Relaxed structures: HfPd2Sn

Films of HfPd2Sn with (110) faces were cut to different thicknesses. Each has the bulk's composition, and bare surfaces. The in-plane lattice was held at the bulk's, and all atoms relaxed.

The (110) surface of HfPd2Sn (Fm-3m), 4.6 Å film, relaxed in r2SCAN:
8
Lattice="4.6383 0 0 0 6.5595 0 0 0 15.3056" pbc="T T F"
Sn 2.319 0 6.338
Pd 0 1.793 6.432
Pd 0 4.767 6.432
Hf 2.319 3.28 6.939
Hf 0 0 8.367
Pd 2.319 1.487 8.874
Pd 2.319 5.072 8.874
Sn 0 3.28 8.968

The (110) surface of HfPd2Sn (Fm-3m), 4.6 Å film, relaxed in PBEsol:
8
Lattice="4.6111 0 0 0 6.5211 0 0 0 15.3056" pbc="T T F"
Sn 2.306 0 6.325
Pd 0 1.741 6.581
Pd 0 4.78 6.581
Hf 2.306 3.261 6.739
Hf 0 0 8.567
Pd 2.306 1.52 8.725
Pd 2.306 5.001 8.725
Sn 0 3.261 8.981

The (110) surface of HfPd2Sn (Fm-3m), 6.9 Å film, relaxed in r2SCAN:
12
Lattice="4.6383 0 0 0 6.5595 0 0 0 17.6111" pbc="T T F"
Sn 2.319 0 6.369
Pd 0 1.723 6.584
Hf 2.319 3.28 6.57
Pd 0 4.837 6.584
Hf 0 0 8.806
Pd 2.319 1.632 8.806
Sn 0 3.28 8.806
Pd 2.319 4.927 8.806
Pd 0 1.723 11.027
Hf 2.319 3.28 11.041
Pd 0 4.837 11.027
Sn 2.319 0 11.242

The (110) surface of HfPd2Sn (Fm-3m), 6.9 Å film, relaxed in PBEsol:
12
Lattice="4.6111 0 0 0 6.5211 0 0 0 17.6111" pbc="T T F"
Sn 2.306 0 6.379
Pd 0 1.702 6.593
Hf 2.306 3.261 6.581
Pd 0 4.819 6.593
Hf 0 0 8.806
Pd 2.306 1.615 8.806
Sn 0 3.261 8.806
Pd 2.306 4.906 8.806
Pd 0 1.702 11.018
Hf 2.306 3.261 11.03
Pd 0 4.819 11.018
Sn 2.306 0 11.233

The (110) surface of HfPd2Sn (Fm-3m), 9.2 Å film, relaxed in r2SCAN:
16
Lattice="4.6383 0 0 0 6.5595 0 0 0 19.9167" pbc="T T F"
Sn 2.319 0 6.347
Hf 2.319 3.28 6.503
Pd 0 1.758 6.638
Pd 0 4.801 6.638
Pd 2.319 1.668 8.718
Pd 2.319 4.892 8.718
Hf 0 0 8.775
Sn 0 3.28 8.909
Sn 2.319 0 11.008
Hf 2.319 3.28 11.142
Pd 0 1.612 11.198
Pd 0 4.948 11.198
Pd 2.319 1.522 13.279
Pd 2.319 5.038 13.279
Hf 0 0 13.414
Sn 0 3.28 13.57

The (110) surface of HfPd2Sn (Fm-3m), 9.2 Å film, relaxed in PBEsol:
16
Lattice="4.6111 0 0 0 6.5211 0 0 0 19.9167" pbc="T T F"
Sn 2.306 0 6.346
Hf 2.306 3.261 6.504
Pd 0 1.735 6.668
Pd 0 4.786 6.668
Pd 2.306 1.654 8.699
Pd 2.306 4.867 8.699
Hf 0 0 8.797
Sn 0 3.261 8.929
Sn 2.306 0 10.987
Hf 2.306 3.261 11.12
Pd 0 1.606 11.217
Pd 0 4.915 11.217
Pd 2.306 1.525 13.249
Pd 2.306 4.996 13.249
Hf 0 0 13.412
Sn 0 3.261 13.57

The (110) surface of HfPd2Sn (Fm-3m), 11.5 Å film, relaxed in r2SCAN:
20
Lattice="4.6383 0 0 0 6.5595 0 0 0 22.2223" pbc="T T F"
Sn 2.319 0 6.367
Hf 2.319 3.28 6.541
Pd 0 1.766 6.586
Pd 0 4.794 6.586
Hf 0 0 8.718
Pd 2.319 1.645 8.778
Pd 2.319 4.914 8.778
Sn 0 3.28 8.877
Sn 2.319 0 11.111
Pd 0 1.574 11.111
Hf 2.319 3.28 11.111
Pd 0 4.985 11.111
Sn 0 3.28 13.346
Pd 2.319 1.645 13.444
Pd 2.319 4.914 13.444
Hf 0 0 13.505
Pd 0 1.766 15.637
Pd 0 4.794 15.637
Hf 2.319 3.28 15.681
Sn 2.319 0 15.855

The (110) surface of HfPd2Sn (Fm-3m), 11.5 Å film, relaxed in PBEsol:
20
Lattice="4.6111 0 0 0 6.5211 0 0 0 22.2223" pbc="T T F"
Sn 2.306 0 6.385
Pd 0 1.745 6.617
Hf 2.306 3.261 6.556
Pd 0 4.776 6.617
Hf 0 0 8.738
Pd 2.306 1.631 8.782
Pd 2.306 4.89 8.782
Sn 0 3.261 8.893
Sn 2.306 0 11.111
Pd 0 1.565 11.111
Hf 2.306 3.261 11.111
Pd 0 4.956 11.111
Sn 0 3.261 13.329
Pd 2.306 1.631 13.44
Pd 2.306 4.89 13.44
Hf 0 0 13.484
Pd 0 1.745 15.606
Pd 0 4.776 15.606
Hf 2.306 3.261 15.666
Sn 2.306 0 15.837
